Relaxed surfaces of FeIr3 (P63/mmc)

Miller indices refer to the conventional cell with roughly a = 5.4 Å, c = 4.3 Å. A slab's termination, or an adsorbate's site, needn't be the most stable one. Unless it was free, the lattice is the bulk crystal's, which may come from another functional.

A (0001) slab (24 Fe and 72 Ir atoms), relaxed in r2SCAN:
96
Lattice="9.3825 0 0 0 10.8109 0 0 0 25.1705" pbc="T T F"
Ir 7.797 0.026 7.204
Ir 5.482 1.327 7.203
Ir 0.791 1.376 7.203
Ir 3.106 2.677 7.204
Fe 7.821 2.712 7.223
Ir 0.783 4.03 7.208
Ir 5.475 4.078 7.208
Fe 3.13 5.396 7.223
Ir 7.797 5.432 7.204
Ir 5.482 6.732 7.203
Ir 0.791 6.781 7.203
Ir 3.106 8.082 7.204
Fe 7.821 8.118 7.223
Ir 0.783 9.436 7.208
Ir 5.475 9.483 7.208
Fe 3.13 10.802 7.223
Ir 1.59 0.005 9.328
Ir 3.9 1.333 9.326
Ir 8.592 1.37 9.326
Fe 1.561 2.707 9.34
Ir 6.281 2.698 9.328
Ir 8.592 4.04 9.321
Ir 3.901 4.068 9.321
Ir 1.59 5.41 9.328
Fe 6.252 5.401 9.34
Ir 3.9 6.738 9.326
Ir 8.592 6.775 9.326
Fe 1.561 8.112 9.34
Ir 6.281 8.103 9.328
Ir 8.592 9.445 9.321
Ir 3.901 9.474 9.321
Fe 6.252 10.807 9.34
Ir 7.797 0.002 11.492
Ir 5.478 1.336 11.496
Ir 0.787 1.367 11.496
Ir 3.106 2.7 11.492
Fe 7.82 2.711 11.507
Ir 0.788 4.04 11.491
Ir 5.479 4.069 11.491
Fe 3.128 5.398 11.507
Ir 7.797 5.408 11.492
Ir 5.478 6.742 11.496
Ir 0.787 6.772 11.496
Ir 3.106 8.106 11.492
Fe 7.82 8.116 11.507
Ir 0.788 9.445 11.491
Ir 5.479 9.474 11.491
Fe 3.128 10.803 11.507
Ir 1.586 0.002 13.678
Ir 3.905 1.336 13.675
Ir 8.596 1.367 13.675
Fe 1.563 2.711 13.664
Ir 6.277 2.7 13.678
Ir 8.594 4.04 13.68
Ir 3.903 4.069 13.68
Ir 1.586 5.408 13.678
Fe 6.254 5.398 13.664
Ir 3.905 6.742 13.675
Ir 8.596 6.772 13.675
Fe 1.563 8.116 13.664
Ir 6.277 8.106 13.678
Ir 8.594 9.445 13.68
Ir 3.903 9.474 13.68
Fe 6.254 10.803 13.664
Ir 7.793 0.005 15.842
Ir 5.482 1.333 15.844
Ir 0.791 1.37 15.844
Ir 3.101 2.698 15.842
Fe 7.822 2.707 15.831
Ir 0.79 4.04 15.849
Ir 5.482 4.068 15.849
Fe 3.13 5.401 15.831
Ir 7.793 5.41 15.842
Ir 5.482 6.738 15.844
Ir 0.791 6.775 15.844
Ir 3.101 8.103 15.842
Fe 7.822 8.112 15.831
Ir 0.79 9.445 15.849
Ir 5.482 9.474 15.849
Fe 3.13 10.807 15.831
Fe 1.562 2.712 17.947
Fe 6.253 5.396 17.947
Fe 1.562 8.118 17.947
Fe 6.253 10.802 17.947
Ir 1.585 0.026 17.966
Ir 3.9 1.327 17.967
Ir 8.591 1.376 17.967
Ir 6.277 2.677 17.966
Ir 8.599 4.03 17.962
Ir 3.908 4.078 17.962
Ir 1.585 5.432 17.966
Ir 3.9 6.732 17.967
Ir 8.591 6.781 17.967
Ir 6.277 8.082 17.966
Ir 8.599 9.436 17.962
Ir 3.908 9.483 17.962

A (10-10) slab (16 Fe and 48 Ir atoms), relaxed in r2SCAN:
64
Lattice="4.3402 0 0 0 10.8109 0 0 0 31.5842" pbc="T T F"
Fe 1.085 2.681 7.303
Ir 1.085 5.396 7.329
Fe 1.085 8.087 7.303
Ir 1.085 10.802 7.329
Ir 3.255 1.396 7.924
Ir 3.255 3.984 7.911
Ir 3.255 6.801 7.924
Ir 3.255 9.39 7.911
Ir 1.085 1.384 9.565
Ir 1.085 4.027 9.56
Ir 1.085 6.79 9.565
Ir 1.085 9.433 9.56
Fe 3.255 2.706 10.291
Ir 3.255 5.402 10.329
Fe 3.255 8.111 10.291
Ir 3.255 10.807 10.329
Fe 1.085 0.005 11.898
Ir 1.085 2.705 11.862
Fe 1.085 5.411 11.898
Ir 1.085 8.111 11.862
Ir 3.255 1.327 12.644
Ir 3.255 4.078 12.641
Ir 3.255 6.732 12.644
Ir 3.255 9.484 12.641
Ir 1.085 1.336 14.245
Ir 1.085 4.071 14.24
Ir 1.085 6.741 14.245
Ir 1.085 9.477 14.24
Fe 3.255 0.011 15.003
Ir 3.255 2.71 15.038
Fe 3.255 5.417 15.003
Ir 3.255 8.116 15.038
Ir 1.085 5.398 16.546
Ir 1.085 10.803 16.546
Fe 1.085 2.691 16.581
Fe 1.085 8.097 16.581
Ir 3.255 1.367 17.339
Ir 3.255 4.037 17.344
Ir 3.255 6.773 17.339
Ir 3.255 9.442 17.344
Ir 1.085 1.376 18.94
Ir 1.085 4.03 18.943
Ir 1.085 6.781 18.94
Ir 1.085 9.435 18.943
Fe 3.255 2.698 19.686
Ir 3.255 5.403 19.723
Fe 3.255 8.103 19.686
Ir 3.255 10.809 19.723
Ir 1.085 2.706 21.255
Fe 1.085 5.403 21.293
Ir 1.085 8.112 21.255
Fe 1.085 10.808 21.293
Ir 3.255 1.318 22.019
Ir 3.255 4.081 22.024
Ir 3.255 6.724 22.019
Ir 3.255 9.487 22.024
Ir 1.085 1.307 23.66
Ir 1.085 4.124 23.673
Ir 1.085 6.713 23.66
Ir 1.085 9.529 23.673
Fe 3.255 0.021 24.281
Ir 3.255 2.712 24.256
Fe 3.255 5.427 24.281
Ir 3.255 8.117 24.256

A (11-20) slab (8 Fe and 24 Ir atoms, net moment 2.1 μB), relaxed in r2SCAN:
32
Lattice="4.3402 0 0 0 9.3825 0 0 0 25.1633" pbc="T T F"
Ir 3.255 4.057 7.335
Ir 1.085 5.326 7.335
Fe 3.255 1.654 8.631
Ir 1.085 3.024 8.604
Ir 3.255 6.359 8.604
Fe 1.085 7.729 8.631
Ir 1.085 0.733 9.767
Ir 3.255 8.65 9.767
Ir 3.255 3.927 9.953
Ir 1.085 5.456 9.953
Ir 3.255 1.617 11.219
Ir 1.085 7.766 11.219
Fe 1.085 3.139 11.269
Fe 3.255 6.243 11.269
Ir 1.085 0.784 12.549
Ir 3.255 8.598 12.549
Ir 3.255 3.907 12.614
Ir 1.085 5.475 12.614
Fe 3.255 1.552 13.895
Ir 1.085 3.074 13.945
Ir 3.255 6.308 13.945
Fe 1.085 7.83 13.895
Ir 1.085 0.764 15.211
Ir 3.255 8.618 15.211
Ir 3.255 3.958 15.396
Ir 1.085 5.424 15.396
Fe 1.085 3.038 16.532
Fe 3.255 6.345 16.532
Ir 3.255 1.667 16.559
Ir 1.085 7.715 16.559
Ir 1.085 0.635 17.828
Ir 3.255 8.748 17.828

A (10-12) slab (24 Fe and 72 Ir atoms), relaxed in r2SCAN:
96
Lattice="10.3378 0 0 0 10.8109 0 0 0 25.4758" pbc="T T F"
Ir 0.272 1.332 7.311
Ir 0.275 4.077 7.322
Ir 0.272 6.738 7.311
Ir 0.275 9.483 7.322
Fe 6.155 5.378 7.63
Fe 6.155 10.784 7.63
Ir 6.187 2.694 7.678
Ir 6.187 8.099 7.678
Fe 2.344 0.001 8.219
Ir 2.287 2.688 8.176
Fe 2.344 5.407 8.219
Ir 2.287 8.094 8.176
Ir 8.245 1.371 8.387
Ir 8.251 4.023 8.406
Ir 8.245 6.776 8.387
Ir 8.251 9.429 8.406
Ir 4.459 1.314 9.017
Ir 4.459 4.075 9.026
Ir 4.459 6.72 9.017
Ir 4.459 9.481 9.026
Ir 0.035 0.003 9.509
Fe 0.036 2.709 9.51
Ir 0.035 5.408 9.509
Fe 0.036 8.115 9.51
Ir 6.654 0.015 10.079
Ir 6.654 5.42 10.079
Fe 6.641 2.706 10.174
Fe 6.641 8.111 10.174
Ir 2.177 1.326 10.444
Ir 2.168 4.073 10.449
Ir 2.177 6.731 10.444
Ir 2.168 9.478 10.449
Ir 8.753 1.375 11.093
Ir 8.764 4.041 11.098
Ir 8.753 6.78 11.093
Ir 8.764 9.446 11.098
Ir 4.318 2.7 11.379
Fe 4.332 5.394 11.396
Ir 4.318 8.105 11.379
Fe 4.332 10.799 11.396
Ir 0.545 2.695 12.099
Fe 0.566 5.392 12.112
Ir 0.545 8.101 12.099
Fe 0.566 10.798 12.112
Ir 6.393 1.363 12.423
Ir 6.393 4.042 12.412
Ir 6.393 6.769 12.423
Ir 6.393 9.447 12.412
Ir 2.736 1.34 13.052
Ir 2.736 4.067 13.064
Ir 2.736 6.745 13.052
Ir 2.736 9.472 13.064
Ir 8.584 0.007 13.377
Fe 8.563 2.716 13.364
Ir 8.584 5.413 13.377
Fe 8.563 8.121 13.364
Ir 4.812 0.003 14.097
Fe 4.797 2.715 14.08
Ir 4.812 5.409 14.097
Fe 4.797 8.12 14.08
Ir 0.376 1.328 14.383
Ir 0.365 4.067 14.378
Ir 0.376 6.733 14.383
Ir 0.365 9.473 14.378
Ir 6.952 1.377 15.032
Ir 6.961 4.036 15.027
Ir 6.952 6.782 15.032
Ir 6.961 9.441 15.027
Fe 2.488 5.403 15.302
Fe 2.488 10.808 15.302
Ir 2.475 2.688 15.396
Ir 2.475 8.094 15.396
Ir 9.094 2.7 15.967
Fe 9.093 5.399 15.966
Ir 9.094 8.106 15.967
Fe 9.093 10.804 15.966
Ir 4.67 4.033 16.449
Ir 4.67 9.439 16.449
Ir 4.67 1.388 16.458
Ir 4.67 6.794 16.458
Ir 0.885 1.332 17.089
Ir 0.878 4.085 17.07
Ir 0.885 6.737 17.089
Ir 0.878 9.49 17.07
Ir 6.842 0.014 17.3
Fe 6.785 2.701 17.257
Ir 6.842 5.42 17.3
Fe 6.785 8.107 17.257
Ir 2.942 0.009 17.797
Fe 2.974 2.73 17.846
Ir 2.942 5.414 17.797
Fe 2.974 8.135 17.846
Ir 8.857 1.371 18.165
Ir 8.854 4.031 18.154
Ir 8.857 6.776 18.165
Ir 8.854 9.437 18.154
